Relaxed structures: amorphous Ge41As28S31

A learned potential made each cell by melting and quenching, and DFT then relaxed it at 0 K.

A cell of the glass, with its volume free (28 As, 41 Ge and 31 S atoms), relaxed in r2SCAN+rVV10:
100
Lattice="13.3869 0 0 0 13.3869 0 0 0 13.3869" pbc="T T T"
As 9.024 8.401 0.012
S 6.183 6.217 0.204
Ge 6.852 9.734 0.166
As 10.346 2.137 0.302
S 4.674 9.157 0.338
Ge 3.598 0.055 0.418
Ge 8.271 5.238 0.635
As 2.186 11.436 0.771
As 11.37 4.335 0.91
S 2.355 1.797 1.059
As 12.091 0.587 1.185
As 2.634 5.197 1.221
Ge 1.753 7.507 1.188
S 5.484 0.28 1.533
S 7.727 3.006 1.546
S 12.936 7.312 1.721
Ge 5.02 5.491 1.941
S 7.351 10.819 2.135
Ge 12.515 10.968 2.262
Ge 9.324 9.565 2.519
S 0.98 12.301 2.501
As 5.892 3.343 2.898
As 10.34 11.811 3.035
As 12.523 4.127 3.111
As 2.41 8.835 3.178
Ge 13.343 8.926 3.292
Ge 12.403 1.643 3.409
S 5.438 7.164 3.366
Ge 1.652 4.662 3.58
S 10.218 1.554 3.842
As 3.402 2.807 4.333
S 4.432 11.923 4.318
As 10.617 5.083 4.42
Ge 6.423 10.351 4.398
As 7.399 0.722 4.53
S 8.808 8.412 4.47
As 1.978 6.934 4.698
Ge 4.917 0.745 4.905
As 6.957 4.432 4.861
Ge 4.313 6.548 5.229
As 10.201 11.832 5.502
As 0.181 1 5.584
Ge 10.174 2.938 5.626
Ge 12.536 8.344 5.567
As 7.751 12.074 5.848
Ge 10.276 9.416 5.874
S 1.623 10.924 5.94
As 4.764 4.224 6.018
As 7.797 2.509 6.215
As 11.711 6.168 6.342
Ge 2.189 2.297 6.557
As 5.006 8.524 6.584
Ge 3.887 11.571 6.637
S 0.188 4.994 6.73
Ge 13.162 12.18 6.927
S 3.947 0.602 7.03
Ge 11.964 2.117 7.147
Ge 0.979 9.086 7.179
Ge 6.901 7.691 8.008
Ge 9.153 8.84 7.976
S 6.93 5.429 8.084
S 10.712 0.439 8.235
Ge 3.162 8.432 8.213
S 10.58 4.629 8.56
S 1.018 13.118 8.736
Ge 12.826 3.877 8.753
S 8.653 10.815 8.916
Ge 8.442 1.133 9.028
S 2.953 6.34 8.982
S 13.302 9.79 9.073
S 5.633 2.707 9.454
As 10.582 7.928 9.745
As 3.703 10.258 9.817
Ge 9.51 3.318 10.02
Ge 1.359 11.282 10.033
Ge 6.147 4.823 10.159
S 6.517 8.22 10.166
Ge 10.575 10.479 10.165
Ge 11.535 13.219 10.445
S 2.273 3.086 10.79
Ge 4.266 6.366 10.836
S 9.217 13.367 11.009
Ge 8.536 7.492 11.079
Ge 4.268 2.203 11.167
As 11.316 2.37 11.405
As 8.253 4.981 11.43
S 4.011 0.025 11.536
S 0.341 5.561 11.787
Ge 3.736 8.65 11.751
Ge 2.505 4.988 11.998
S 6.829 11.362 12.082
Ge 0.554 12.188 12.317
S 1.628 8.378 12.469
Ge 13.001 3.628 12.639
As 10.032 10.567 12.658
S 5.158 3.258 12.856
Ge 0.558 1.347 13.163
As 12.422 10.333 13.223
Ge 8.447 12.622 13.199
Ge 6.73 1.529 13.312

A cell of the glass, with its volume free (28 As, 41 Ge and 31 S atoms), relaxed in r2SCAN+rVV10:
100
Lattice="13.3862 0 0 0 13.3862 0 0 0 13.3862" pbc="T T T"
Ge 3.217 3.752 0.205
As 8.751 9.983 0.235
As 6.214 10.092 0.298
S 11.846 10.603 0.338
Ge 1.738 7.392 0.662
As 0.41 2.273 0.774
S 3.47 0.559 0.854
S 8.195 6.182 1.149
As 8.834 1.755 1.272
Ge 2.517 11.935 1.254
As 6.944 12.317 1.276
As 10.652 0.064 1.394
As 10.404 3.624 1.836
As 3.446 5.876 1.789
Ge 9.061 8.138 1.851
S 11.204 7.404 2.014
Ge 12.317 9.342 2.146
S 0.64 12.6 2.304
Ge 12 1.847 2.423
S 1.097 8.827 2.379
As 5.236 7.319 2.639
S 6.041 3.329 2.896
S 3.857 11.154 2.927
Ge 5.283 12.966 3.049
Ge 7.935 11.301 3.34
Ge 10.163 12.278 3.464
S 2.521 2.617 3.742
Ge 2.642 4.865 3.945
Ge 5.977 5.372 3.9
Ge 4.688 1.923 4.032
As 8.053 8.892 3.989
Ge 11.726 10.556 4.144
Ge 12.273 4.948 4.357
Ge 0.589 11.631 4.363
S 7.951 5.724 4.842
S 6.538 12.274 4.83
Ge 12.248 1.466 4.88
Ge 3.878 7.748 4.914
S 0.987 5.842 5.02
Ge 2.428 10.077 4.954
As 10.098 0.387 5.353
Ge 10.166 9.05 5.385
S 4.319 5.209 5.482
As 0.883 0.26 5.652
Ge 11.109 6.741 5.956
S 12.151 3.359 6.107
S 5.685 8.698 6.112
As 5.339 2.45 6.393
S 8.619 2.962 6.645
S 3.21 11.266 6.863
As 7.341 1.054 6.955
Ge 1.024 9.028 7.003
Ge 7.545 5.138 7.062
Ge 10.952 12.383 7.179
As 1.779 2.523 7.354
S 12.797 7.326 7.501
S 9.755 5.922 7.699
S 2.771 7.738 7.716
Ge 4.281 9.447 7.682
As 10.125 10.085 7.686
Ge 13.332 12.765 7.707
As 3.829 1.208 7.911
As 7.838 10.744 8.242
Ge 10.221 3.411 8.352
S 2.446 4.376 8.715
S 10.298 0.327 8.909
As 0.121 1.512 8.948
Ge 0.898 10.755 8.885
S 6.772 0.91 9.174
As 6.079 7.408 9.512
Ge 4.061 3.014 9.592
Ge 8.397 12.758 9.597
Ge 11.836 7.661 9.677
As 4.384 9.163 10.151
Ge 7.532 9.296 10.238
S 12.455 10.047 10.252
Ge 8.403 3.246 10.372
As 2.598 11.721 10.469
S 0.608 6.931 10.565
Ge 1.282 0.437 10.835
Ge 0.999 4.576 10.774
Ge 6.047 3.971 10.941
S 2.947 1.97 11.344
As 5.955 10.841 11.296
S 9.622 5.003 11.359
As 11.509 2.115 11.581
As 5.881 6.317 11.709
As 9.385 8.612 11.711
S 8.681 12.783 11.793
S 2.885 5.325 11.916
Ge 9.145 1.637 12.18
Ge 4.852 0.737 12.327
Ge 8.257 6.492 12.304
Ge 13.19 9.441 12.367
Ge 2.025 10.528 12.614
As 12.975 0.416 12.684
Ge 12.944 6.925 12.736
S 5.559 3.019 12.973
S 3.319 8.728 13.053
As 12.006 3.834 13.252

A cell of the glass, with its volume free (28 As, 41 Ge and 31 S atoms), relaxed in r2SCAN+rVV10:
100
Lattice="13.4111 0 0 0 13.4111 0 0 0 13.4111" pbc="T T T"
Ge 9.125 3.446 0.199
S 5.587 1.043 0.349
Ge 11.013 13.108 0.252
Ge 4.701 4.879 0.399
As 8.105 8.083 0.667
Ge 9.576 5.988 0.78
S 2.915 7.843 0.796
Ge 7.463 13.343 0.776
S 1.06 4.218 0.929
S 2.006 0.689 1.413
Ge 0.345 2.174 1.397
As 6.449 6.852 2.125
As 5.585 10.589 2.104
As 9.45 9.522 2.166
Ge 4.495 8.396 2.269
As 5.074 3.326 2.415
S 8.684 2.853 2.48
As 11.089 13.344 2.728
S 10.588 5.759 2.808
Ge 8.644 0.55 2.852
As 11.829 2.355 2.94
Ge 1.466 6.975 2.859
S 2.219 11.407 3.036
S 0.005 8.933 3.221
Ge 7.122 4.31 3.579
Ge 7.429 9.781 3.576
S 5.127 0.452 3.748
Ge 9.746 7.588 3.735
Ge 4.267 11.75 3.798
As 3.232 3.823 3.946
S 3.287 7.971 4.16
As 7.302 7.406 4.396
Ge 1.688 9.916 4.715
Ge 11.706 8.702 4.812
S 10.771 10.696 4.952
Ge 7.647 0.318 5.185
Ge 3.915 1.778 5.213
As 12.873 1.866 5.179
As 4.597 5.229 5.497
As 7.436 2.807 5.565
S 0.798 5.948 5.634
As 7.184 11.18 5.647
As 4.825 10.618 5.923
S 2.569 0.279 6.166
S 9.64 13.327 6.337
Ge 0.143 3.928 6.452
S 9.692 5.659 6.47
Ge 10.88 1.756 6.74
Ge 5.333 3.149 6.717
S 12.951 8.921 6.696
Ge 2.649 5.557 6.996
S 13.27 12.352 7.011
Ge 11.559 10.821 7.178
Ge 9.141 3.55 7.285
Ge 4.19 12.585 7.265
S 2.13 3.373 7.361
S 6.019 0.391 7.674
S 6.379 6.707 7.896
S 2.977 8.902 7.871
Ge 8.641 6.705 8.169
As 9.588 9.036 8.19
Ge 7.7 10.696 8.156
Ge 12.293 0.395 8.372
S 12.396 4.48 8.372
Ge 12.846 7.808 8.948
Ge 2.124 7.089 8.966
Ge 7.873 13.172 9.061
Ge 5.705 3.262 9.203
S 3.09 12.224 9.161
As 0.905 1.301 9.41
Ge 3.725 10.138 9.563
Ge 5.696 5.693 9.798
S 13.316 9.891 9.947
S 10.87 12.786 9.9
As 9.754 3.177 9.975
As 6.088 9.8 9.965
Ge 13.367 3.408 10.142
S 4.162 2.094 10.346
Ge 9.219 5.593 10.298
As 7.491 2.307 10.645
S 3.845 6.73 10.653
As 9.567 9.165 10.682
Ge 11.472 10.779 10.812
S 1.654 4.661 10.864
Ge 6.441 12.057 10.893
As 11.063 7.145 11.021
As 0.641 13.407 11.442
S 2.811 9.877 11.572
As 7.252 6.075 11.669
Ge 4.702 0.302 11.782
As 11.596 3.436 11.88
Ge 4.455 8.464 12.29
As 9.058 0.334 12.409
Ge 2.481 1.118 12.638
As 6.83 3.855 12.586
Ge 2.63 3.647 12.726
As 12.532 1.397 12.771
As 7.942 11.457 12.761
S 11.892 11.123 13.046
S 11.426 6.922 13.206

A cell of the glass, with its volume free (28 As, 41 Ge and 31 S atoms), relaxed in r2SCAN+rVV10:
100
Lattice="13.3691 0 0 0 13.3691 0 0 0 13.3691" pbc="T T T"
Ge 12.016 6.243 0.028
Ge 3.341 7.787 0.018
Ge 8.514 10.527 0.007
As 4.3 12.437 0.041
As 5.213 2.587 0.397
S 9.471 8.555 0.447
S 10.316 4.817 0.601
Ge 1.939 13.076 0.553
Ge 7.426 3.833 0.807
S 6.494 10.041 0.787
S 9.228 12.532 0.754
S 6.606 5.975 1.034
As 2.211 4.058 1.207
Ge 11.483 12.34 1.347
Ge 2.044 6.479 1.768
Ge 5.916 11.998 1.988
As 13.012 6.648 2.271
As 1.502 10.046 2.262
As 12.591 9.093 2.424
As 4.248 3.434 2.51
Ge 3.828 8.859 2.531
As 1.498 0.658 2.841
As 3.926 1.038 3.016
S 9.584 6.56 2.978
As 8.258 1.313 3.515
As 11.227 3.182 3.55
S 8.907 10.218 3.631
S 2.915 7.143 3.734
As 7.231 3.581 3.771
As 0.846 11.86 3.839
S 4.606 10.718 3.899
As 11.534 13.113 3.855
Ge 9.427 4.728 4.287
S 6.536 7.713 4.26
Ge 8.752 8.096 4.37
As 0.036 4.079 4.509
S 12.267 9.306 4.69
Ge 10.695 10.99 4.802
As 6.933 13.149 4.941
As 10.211 1.474 5.044
Ge 4.96 1.21 5.211
Ge 5.858 9.522 5.415
S 12.967 5.832 5.885
As 6.058 3.428 6.001
S 3.189 5.104 5.951
As 0.663 2.28 6.089
Ge 1.989 11.433 6.1
S 9.389 5.267 6.465
S 4.173 8.499 6.499
S 3.917 12.903 6.523
Ge 9.665 7.51 6.577
Ge 5.118 6.111 6.916
S 0.23 12.593 7.028
Ge 9.86 11.084 7.191
Ge 7.445 0.484 7.252
S 7.729 2.694 7.309
Ge 7.511 10.089 7.29
Ge 2.288 3.688 7.373
As 12.038 2.515 7.544
Ge 12.089 7.94 7.453
S 7.756 7.944 7.848
As 9.72 0.013 7.923
Ge 12.676 4.867 7.938
Ge 3.072 9.963 8.029
S 1.51 8.275 8.301
S 3.992 2.656 8.448
Ge 3.596 0.476 8.618
As 11.232 9.881 8.829
Ge 1.129 0.023 8.922
S 1.271 4.762 9.036
S 11.573 6.367 9.148
Ge 5.972 13.18 9.234
S 4.391 5.897 9.32
As 6.438 10.76 9.484
As 13.037 1.84 9.722
Ge 2.845 7.537 9.894
Ge 9.602 8.515 10.165
S 1.308 11.58 10.21
Ge 9.167 13.195 10.322
S 7.916 5.965 10.413
Ge 4.58 9.301 10.415
Ge 12.446 11.327 10.471
S 6.435 2.725 10.602
S 9.927 3.145 10.839
Ge 5.913 6.961 10.796
Ge 11.533 0.219 10.864
As 8.614 10.774 10.888
As 6.965 0.684 11.315
Ge 7.995 4.057 11.692
S 1.716 7.211 11.783
S 13.101 4.691 12.168
Ge 11.099 8.278 12.24
As 3.667 4.022 12.519
S 1.032 1.308 12.616
Ge 11.342 3.329 12.622
Ge 3.625 10.166 12.6
As 12.216 10.422 12.718
Ge 4.99 6.058 12.893
Ge 12.172 0.971 13.136
Ge 1.252 10.794 13.28

A cell of the glass, with its volume free (28 As, 41 Ge and 31 S atoms), relaxed in r2SCAN+rVV10:
100
Lattice="13.3582 0 0 0 13.3582 0 0 0 13.3582" pbc="T T T"
Ge 13.28 0.495 0.014
S 3.666 3.518 0.293
Ge 1.988 10.017 0.291
S 4.727 11.329 0.401
As 2.981 7.315 0.488
Ge 8.762 4.548 0.602
As 10.57 2.799 0.888
As 6.902 7.686 1.179
S 11.991 12.308 1.196
Ge 3.719 1.517 1.398
As 9.228 6.799 1.438
S 8.174 11.372 1.373
S 6.834 3.887 1.582
As 0.574 3.764 1.775
Ge 3.385 5.255 1.797
S 9.24 1.285 1.944
Ge 1.292 1.399 1.901
S 12.83 6.81 2.022
Ge 12.547 9.039 1.982
Ge 6.136 11.992 2.18
Ge 5.824 5.763 2.304
As 1.232 10.127 2.794
As 11.768 3.704 2.931
Ge 10.746 13.02 2.934
Ge 5.722 1.021 2.959
Ge 7.335 8.786 3.536
Ge 10.458 9.565 3.473
Ge 7.882 2.507 3.698
As 1.949 4.461 3.703
As 2.468 8.292 3.833
Ge 0.67 6.595 3.942
As 5.321 10.41 3.894
S 0.935 0.784 4.022
Ge 12.121 1.469 3.985
Ge 2.906 11.892 4.131
S 6.564 6.672 4.358
S 10.422 7.564 4.673
As 8.582 12.371 4.746
S 4.262 0.536 4.794
S 12.035 10.657 5.028
As 8.831 1.213 5.725
S 5.69 3.507 5.699
S 9.063 4.391 5.734
Ge 12.298 7.098 5.814
Ge 6.549 11.483 5.787
Ge 1.94 9.084 6.148
Ge 8.147 6.489 6.273
Ge 10.254 11.49 6.291
Ge 11.997 1.841 6.405
S 2.701 11.187 6.363
S 3.877 6.103 6.571
Ge 6.682 1.774 6.711
As 12.89 9.33 6.736
S 7.271 9.514 6.708
As 5.078 13.262 6.825
S 0.801 1.992 7.106
Ge 3.799 3.673 7.153
Ge 10.56 3.721 7.281
As 9.346 9.625 7.594
Ge 11.32 13.216 7.623
As 12.356 5.383 7.721
As 2.207 7.082 7.743
Ge 5.929 6.119 7.888
S 7.855 12.809 8.943
As 6.985 2.709 8.978
S 5.481 8.073 9.023
Ge 0.413 1.405 9.223
S 8.957 6.701 9.246
Ge 9.822 0.699 9.296
As 5.163 4.252 9.365
As 12.878 12.456 9.415
As 9.404 3.12 9.47
Ge 11.21 6.417 9.641
As 8.377 10.624 9.626
S 11.936 8.566 9.786
Ge 3.415 7.667 9.889
S 12.293 2.822 10.137
S 4.916 10.933 10.185
Ge 4.034 13.096 10.176
Ge 6.399 0.702 10.382
S 2.204 1.935 10.439
S 2.001 9.428 10.411
S 1.487 5.214 10.717
As 11.197 13.185 11.153
Ge 0.225 8.368 11.301
Ge 8.289 6.824 11.39
As 10.039 11.018 11.414
Ge 0.727 3.199 11.76
S 7.844 4.675 11.907
As 11.415 5.494 11.924
As 4.248 6.475 11.961
Ge 6.085 10.512 11.995
Ge 6.21 7.997 12.096
S 7.573 0.791 12.34
As 0.483 6.245 12.435
Ge 8.043 11.924 12.558
As 10.223 7.584 12.685
S 1.628 12.293 12.665
Ge 3.714 13.278 12.743
S 12.984 9.766 13.027

A cell of the glass, with its volume free (28 As, 41 Ge and 31 S atoms), relaxed in r2SCAN+rVV10:
100
Lattice="13.4847 0 0 0 13.4847 0 0 0 13.4847" pbc="T T T"
Ge 10.412 7.147 0.21
Ge 13.321 0.249 0.419
S 10.15 2.028 0.379
Ge 3.043 2.06 0.47
Ge 6.793 1.095 0.605
S 3.881 9.712 0.633
As 7.632 9.325 0.822
Ge 3.398 13.119 0.756
Ge 11.695 3.765 0.915
As 0.38 10.639 1.049
As 0.58 2.496 1.114
Ge 5.768 10.829 1.331
S 4.997 2.648 1.653
Ge 5.299 4.944 1.789
S 7.523 5.528 1.752
S 7.994 0.211 2.301
Ge 2.432 10.372 2.266
As 12.526 12.313 2.311
S 1.587 6.621 2.624
Ge 7.107 7.7 2.584
Ge 8.63 3.527 2.924
As 10.723 5.013 2.935
As 3.283 12.469 3.21
Ge 0.331 2.177 3.544
Ge 2.74 8.331 3.605
As 5.326 11.199 3.706
S 10.36 1.562 3.969
As 5.109 7.754 4.132
Ge 2.465 5.188 4.151
As 4.881 5.32 4.163
Ge 6.941 13.033 4.201
As 0.257 13.271 4.242
S 2.299 2.956 4.286
As 10.871 7.117 4.322
Ge 11.727 3.308 4.358
As 8.593 8.135 4.495
S 5.689 1.404 4.695
S 10.221 11.537 4.746
S 7.777 4.057 5.116
Ge 11.419 13.373 5.21
Ge 8.118 6.177 5.855
Ge 1.956 8.076 5.973
S 1.794 5.845 6.165
As 13.183 8.979 6.245
Ge 8.507 12.478 6.153
As 11.033 3.836 6.646
As 10.45 6.241 6.629
Ge 5.144 1.198 6.84
Ge 8.686 2.486 6.811
S 7.066 10.717 6.829
As 0.449 11.159 6.991
S 3.329 13.387 6.964
S 6.301 6.6 7.054
S 4.423 3.305 7.325
S 3.438 8.926 7.46
As 13.272 3.556 7.596
As 10.939 0.328 7.671
As 10.361 9.618 7.807
As 13.332 1.081 7.995
Ge 6.057 4.625 8.106
S 6.703 0.54 8.295
As 12.137 7.905 8.262
Ge 11.834 11.534 8.273
S 8.033 3.848 8.624
Ge 2.187 10.437 8.613
Ge 6.246 11.775 8.653
Ge 3.822 12.329 8.927
S 1.903 5.831 9.215
As 2.417 2.114 9.787
Ge 12.637 3.584 9.971
S 5.375 5.672 9.977
S 9.283 7.346 10.034
Ge 9.135 9.622 9.961
Ge 10.232 0.969 10.324
S 10.464 3.309 10.314
Ge 3.237 7.297 10.346
S 12.532 11.612 10.431
As 0.153 1.418 10.487
Ge 13.169 8.141 10.554
S 1.719 9.324 10.606
Ge 0.283 5.675 10.775
As 3.601 0.298 10.869
S 5.643 9.098 10.941
Ge 7.142 10.944 10.924
S 8.116 0.919 11.173
Ge 10.859 10.525 11.533
Ge 5.516 4.139 11.694
Ge 3.141 3.337 11.798
As 8.589 6.451 11.96
Ge 6.668 7.891 12.535
S 12.017 8.727 12.477
Ge 11.216 0.384 12.584
Ge 8.146 2.75 12.58
S 1.536 4.945 12.589
S 11.614 5.371 12.828
Ge 2.626 7.057 12.884
As 1.541 12.228 12.89
As 4.9 6.115 13.164
S 10.256 11.832 13.242
As 5.536 12.622 13.155
